Relaxed structures: Ge/Si0.78125Ge0.21875 on Si0.125Ge0.875(110)

Each layer is strained to the substrate's lattice, and an alloy is one quasirandom cell.

Bulk Si0.78125Ge0.21875, strained in its (110) plane (7 Ge and 25 Si atoms), relaxed in r2SCAN+rVV10:
32
Lattice="7.9521 0 0 0 11.246 0 0 0 7.6551" pbc="T T T"
Si 5.971 4.251 0.937
Si 1.982 4.217 0.96
Si 0.008 5.6 0.954
Si 3.969 5.584 0.977
Si 1.979 9.855 0.957
Si 5.971 9.905 0.962
Si 0.009 11.244 0.957
Si 3.966 11.244 0.953
Si 3.951 1.427 2.843
Si 3.954 7.032 2.843
Si 1.981 8.4 2.838
Si 0.025 1.403 2.862
Si 1.977 2.793 2.863
Ge 5.975 2.799 2.859
Si 0.023 7.008 2.862
Ge 5.972 8.422 2.862
Ge 3.993 0.014 4.789
Si 7.937 0.021 4.784
Si 1.959 4.19 4.782
Si 5.992 4.223 4.804
Si 0.011 5.605 4.788
Ge 3.965 5.581 4.762
Ge 1.957 9.831 4.784
Si 5.994 9.878 4.779
Si -0.001 1.424 6.707
Si 3.976 1.45 6.727
Si 1.981 2.799 6.706
Si 5.971 2.81 6.71
Si 0.026 7.014 6.707
Ge 3.949 7.044 6.726
Si 1.954 8.423 6.73
Ge 5.999 8.447 6.706

A superlattice of the two layers (78 Ge and 50 Si atoms), relaxed in r2SCAN:
128
Lattice="7.9521 0 0 0 11.246 0 0 0 31.3376" pbc="T T T"
Ge 0.003 0.039 0.974
Ge 3.972 0.03 0.966
Ge 1.981 4.188 0.971
Ge 5.971 4.193 0.976
Ge 0.002 5.633 0.973
Ge 3.975 5.61 1.008
Ge 1.979 9.836 0.973
Ge 5.971 9.857 1.002
Ge 0.002 1.405 3.004
Ge 3.973 1.399 2.999
Ge 1.987 2.821 3.001
Ge 5.964 2.817 3
Ge 0.001 7.027 2.99
Ge 3.975 7.023 3.005
Ge 1.989 8.449 2.994
Ge 5.963 8.447 3.002
Ge 0 0.004 5.008
Ge 3.976 0.006 5.009
Ge 1.988 4.22 5.007
Ge 5.963 4.218 5.006
Ge 3.976 5.634 5.016
Ge 7.951 5.634 5.003
Ge 1.988 9.836 5.009
Ge 5.963 9.836 5.013
Ge 0 1.404 7.015
Ge 3.975 1.406 7.015
Ge 1.987 2.82 7.015
Ge 5.964 2.82 7.014
Ge -0.001 7.028 7.016
Ge 3.976 7.029 7.023
Ge 1.987 8.441 7.018
Ge 5.964 8.442 7.021
Ge 0 0.009 9.026
Ge 3.975 0.009 9.024
Ge 1.987 4.216 9.025
Ge 5.964 4.217 9.023
Ge 0 5.63 9.025
Ge 3.975 5.63 9.027
Ge 1.987 9.84 9.024
Ge 5.964 9.841 9.025
Ge 0 1.406 11.034
Ge 3.976 1.406 11.032
Ge 1.987 2.821 11.035
Ge 5.964 2.82 11.029
Ge -0.001 7.027 11.034
Ge 3.976 7.028 11.032
Ge 1.987 8.443 11.032
Ge 5.964 8.443 11.03
Ge 3.977 0.012 13.041
Ge 7.951 0.013 13.045
Ge 1.988 4.215 13.046
Ge 5.964 4.21 13.04
Ge 3.978 5.634 13.039
Ge 7.95 5.635 13.047
Ge 1.988 9.84 13.039
Ge 5.964 9.835 13.038
Ge 0.003 1.393 15.071
Ge 3.973 1.389 15.067
Ge 1.989 2.83 15.067
Ge 5.963 2.829 15.065
Ge 0.002 7.021 15.07
Ge 3.974 7.016 15.059
Ge 1.99 8.456 15.058
Ge 5.962 8.456 15.06
Si 1.987 4.243 17.015
Si 5.966 4.272 16.987
Si 0.006 5.591 17.007
Si 3.97 5.595 16.999
Si 1.987 9.858 17.01
Si 5.965 9.889 16.989
Si 0.008 11.21 17.01
Si 3.968 11.215 17.013
Si 0.024 1.4 18.886
Si 3.953 1.43 18.871
Si 1.978 2.788 18.889
Ge 5.975 2.795 18.886
Si 0.024 7.006 18.9
Si 3.954 7.036 18.867
Si 1.98 8.39 18.87
Ge 5.974 8.41 18.889
Ge 3.994 0.012 20.813
Si 7.937 0.021 20.808
Si 1.958 4.183 20.808
Si 5.994 4.218 20.831
Si 0.013 5.597 20.817
Ge 3.965 5.573 20.78
Ge 1.956 9.832 20.808
Si 5.997 9.878 20.798
Si -0.001 1.421 22.731
Si 1.982 2.793 22.73
Si 5.971 2.805 22.735
Si 0.028 7.011 22.73
Ge 3.949 7.041 22.743
Ge 6.001 8.443 22.724
Si 3.977 1.447 22.75
Si 1.954 8.42 22.751
Si 1.982 4.215 24.634
Si 5.971 4.249 24.614
Si 0.008 5.596 24.629
Si 3.97 5.58 24.65
Si 1.979 9.852 24.632
Si 5.971 9.901 24.636
Si 0.009 11.239 24.631
Si 3.967 11.238 24.628
Si 0.026 1.4 26.531
Si 3.95 1.423 26.515
Si 1.978 2.787 26.533
Ge 5.975 2.794 26.534
Si 0.024 7.006 26.533
Si 3.953 7.029 26.515
Si 1.981 8.396 26.51
Ge 5.972 8.417 26.536
Si 7.938 0.013 28.447
Si 1.958 4.189 28.445
Ge 3.963 5.573 28.432
Si 5.995 9.881 28.45
Ge 3.992 0.005 28.457
Si 5.993 4.227 28.474
Si 0.013 5.596 28.451
Ge 1.956 9.83 28.453
Si 7.949 1.435 30.346
Si 1.979 2.782 30.348
Si 0.025 7.02 30.35
Si 3.978 1.465 30.369
Si 5.972 2.794 30.356
Ge 3.951 7.055 30.379
Si 1.951 8.405 30.383
Ge 6.002 8.428 30.357
